Relaxed crystal structures

Y4AlSe2 (Cmcm), relaxed in r2SCAN+rVV10:
{"group": "Cmcm", "cell": {"a": 3.993, "b": 13.351, "c": 13.768}, "sites": [["Y", "4a", 0, 0, 0], ["Y", "4c", 0, 0.4364, 0.25], ["Y", "8f", 0, 0.2749, 0.6253], ["Al", "4c", 0, 0.1041, 0.25], ["Se", "8f", 0, 0.362, 0.0592]]}

YAlSe2 (R-3m), relaxed in r2SCAN+rVV10:
{"group": "R-3m", "cell": {"a": 4.045, "c": 21.896}, "sites": [["Y", "3a", 0, 0, 0], ["Al", "3b", 0, 0, 0.5], ["Se", "6c", 0, 0, 0.2572]]}

Ba2AlSe3 (C2/m), relaxed in r2SCAN+rVV10:
{"group": "C2/m", "cell": {"a": 7.684, "b": 12.86, "c": 8.69, "beta": 107.49}, "sites": [["Ba", "4g", 0, 0.3368, 0], ["Ba", "4h", 0, 0.1784, 0.5], ["Al", "4i", 0.0555, 0, 0.1509], ["Se", "4i", 0.7891, 0, 0.2511], ["Se", "8j", 0.2366, 0.1575, 0.245]]}

Sr7Al2Se9 (P312), relaxed in r2SCAN+rVV10:
{"group": "P312", "cell": {"a": 7.479, "c": 11.455}, "sites": [["Al", "2g", 0, 0, 0.1084], ["Sr", "1c", "1/3", "2/3", 0], ["Sr", "6l", 0.6621, 0.0038, 0.3396], ["Se", "6l", 0.3057, -0.0121, 0.1778], ["Se", "1b", 0, 0, 0.5], ["Se", "1d", "1/3", "2/3", 0.5], ["Se", "1f", "2/3", "1/3", 0.5]]}

Ba6Al2Se9 (I4/m), relaxed in r2SCAN+rVV10:
{"group": "I4/m", "cell": {"a": 8.651, "c": 14.291}, "sites": [["Ba", "4e", 0, 0, 0.2342], ["Ba", "8h", 0.1427, 0.3345, 0], ["Al", "4d", 0, 0.5, 0.25], ["Se", "2a", 0, 0, 0], ["Se", "16i", 0.1726, 0.6314, 0.1473]]}

K4AlSe3 (C2/m), relaxed in r2SCAN+rVV10:
{"group": "C2/m", "cell": {"a": 9.694, "b": 14.387, "c": 7.367, "beta": 94.44}, "sites": [["K", "4g", 0, 0.3312, 0], ["K", "4i", 0.6323, 0, 0.3726], ["K", "8j", 0.1497, 0.1661, 0.3168], ["Al", "4i", 0.8708, 0, 0.0545], ["Se", "4i", 0.3255, 0, 0.1864], ["Se", "8j", 0.8265, 0.1462, 0.2176]]}

Ba7Al2Se9 (P312), relaxed in r2SCAN+rVV10:
{"group": "P312", "cell": {"a": 7.862, "c": 11.993}, "sites": [["Al", "2g", 0, 0, 0.105], ["Ba", "1c", "1/3", "2/3", 0], ["Ba", "6l", 0.6613, 0.0053, 0.336], ["Se", "6l", 0.2925, -0.0131, 0.1724], ["Se", "1b", 0, 0, 0.5], ["Se", "1d", "1/3", "2/3", 0.5], ["Se", "1f", "2/3", "1/3", 0.5]]}

Ba4AlSe5 (P-1), relaxed in r2SCAN+rVV10:
{"group": "P-1", "cell": {"a": 9.523, "b": 7.725, "c": 10.249, "alpha": 74.91, "beta": 98.57, "gamma": 105.73}, "sites": [["Ba", "2i", 0.4178, 0.4202, 0.1959], ["Ba", "2i", 0.9053, 0.4037, 0.194], ["Ba", "2i", 0.8004, 0.809, 0.3859], ["Ba", "2i", 0.3137, 0.806, 0.3971], ["Al", "2i", 0.1274, 0.017, 0.0568], ["Se", "2i", 0.2879, 0.283, 0.9186], ["Se", "2i", 0.2028, 0.7289, 0.0984], ["Se", "2i", 0.1171, 0.1047, 0.2792], ["Se", "2i", 0.614, 0.1175, 0.3074], ["Se", "1h", 0.5, 0.5, 0.5], ["Se", "1g", 0, 0.5, 0.5]]}

Ba7Al2Se9 (P312), relaxed in r2SCANh:
{"group": "P312", "cell": {"a": 7.913, "c": 12.038}, "sites": [["Al", "2g", 0, 0, 0.1049], ["Ba", "1c", "1/3", "2/3", 0], ["Ba", "6l", 0.6621, 0.0057, 0.3364], ["Se", "6l", 0.2891, -0.0152, 0.1733], ["Se", "1b", 0, 0, 0.5], ["Se", "1d", "1/3", "2/3", 0.5], ["Se", "1f", "2/3", "1/3", 0.5]]}

La3Al2Se7 (P3), relaxed in r2SCAN+rVV10:
{"group": "P3", "cell": {"a": 10.523, "c": 6.624}, "sites": [["La", "3d", 0.1526, 0.3788, 0.25], ["La", "3d", 0.8461, 0.6217, 0.743], ["Al", "1a", 0, 0, 0.4029], ["Al", "1a", 0, 0, 0.7717], ["Al", "1b", "1/3", "2/3", 0.6668], ["Al", "1c", "2/3", "1/3", 0.1595], ["Se", "3d", 0.2528, 0.1483, 0.2953], ["Se", "3d", 0.7415, 0.8497, 0.8244], ["Se", "3d", 0.4291, 0.5228, 0.5235], ["Se", "3d", 0.5692, 0.4751, 0.0169], ["Se", "1b", "1/3", "2/3", 0.0261], ["Se", "1c", "2/3", "1/3", 0.5196]]}

Na4AlSe3 (C2/m), relaxed in r2SCAN+rVV10:
{"group": "C2/m", "cell": {"a": 8.644, "b": 12.918, "c": 7.09, "beta": 95.01}, "sites": [["Na", "4g", 0, 0.3319, 0], ["Na", "4i", 0.6427, 0, 0.3841], ["Na", "8j", 0.1465, 0.162, 0.3372], ["Al", "4i", 0.8627, 0, 0.0561], ["Se", "4i", 0.3384, 0, 0.2111], ["Se", "8j", 0.8198, 0.1575, 0.2371]]}

Ba2AlSe3 (R-3c), relaxed in r2SCAN+rVV10:
{"group": "R-3c", "cell": {"a": 12.261, "c": 17.802}, "sites": [["Ba", "6a", 0, 0, 0.25], ["Ba", "18e", 0.3795, 0, 0.25], ["Al", "12c", 0, 0, 0.0681], ["Se", "36f", 0.1965, 0.0272, 0.1156]]}

Y5Al3Se12 (Ia-3d), relaxed in r2SCAN+rVV10:
{"group": "Ia-3d", "cell": {"a": 16.075}, "sites": [["Y", "16a", 0, 0, 0], ["Y", "24c", 0.125, 0, 0.25], ["Al", "24d", 0.375, 0, 0.25], ["Se", "96h", -0.0295, 0.0652, 0.1585]]}
